Relaxed structures: SnS2 on GeS

In the stack, the two sheets are strained by up to about 3% to share a cell.

The stack (Ge16S40Sn12), relaxed in r2SCAN+rVV10:
68
Lattice="7.1903 0 0 3.5951 18.7008 0 0 0 22.8433" pbc="T T F"
Ge 1.801 1.983 7.044
Ge 5.396 1.983 7.044
Ge 1.801 6.65 6.954
Ge 5.396 6.65 6.953
Ge 5.407 16.012 7.05
Ge 9.002 16.012 7.05
Ge 5.405 11.338 7.055
Ge 9 11.338 7.055
S 3.593 5.038 7.222
S 7.188 5.038 7.222
S 3.599 0.376 7.33
S 7.194 0.376 7.33
S 3.604 9.731 7.326
S 7.199 9.731 7.326
S 3.609 14.399 7.326
S 7.204 14.399 7.326
S 1.782 2.729 9.329
S 5.377 2.729 9.329
S 1.794 7.335 9.258
S 5.389 7.335 9.258
S 5.408 16.728 9.349
S 9.003 16.728 9.349
S 5.41 12.054 9.353
S 9.005 12.054 9.353
Ge 3.576 4.358 9.533
Ge 7.171 4.358 9.533
Ge 3.595 8.928 9.598
Ge 7.191 8.928 9.598
Ge 3.615 13.674 9.621
Ge 7.21 13.674 9.621
Ge 3.611 18.344 9.624
Ge 7.206 18.344 9.624
S 2.098 1.216 12.868
S 5.693 1.216 12.868
S 3.915 4.314 12.909
S 7.51 4.314 12.909
S 2.109 7.436 12.887
S 5.704 7.436 12.887
S 3.9 10.57 12.872
S 7.495 10.57 12.872
S 5.683 13.673 12.879
S 9.278 13.673 12.879
S 3.894 16.781 12.864
S 7.489 16.781 12.864
Sn 0.303 0.164 14.349
Sn 3.898 0.164 14.349
Sn 2.107 3.273 14.395
Sn 5.702 3.273 14.395
Sn 3.905 6.403 14.386
Sn 7.5 6.403 14.386
Sn 2.109 9.526 14.362
Sn 5.704 9.526 14.362
Sn 3.895 12.634 14.374
Sn 7.49 12.634 14.374
Sn 5.692 15.749 14.363
Sn 9.287 15.749 14.363
S 5.694 17.827 15.842
S 9.289 17.827 15.842
S 3.898 2.224 15.871
S 7.493 2.224 15.871
S 2.11 5.362 15.871
S 5.705 5.362 15.871
S 3.91 8.488 15.856
S 7.505 8.488 15.856
S 5.696 11.593 15.861
S 9.291 11.593 15.861
S 3.893 14.715 15.856
S 7.488 14.715 15.856
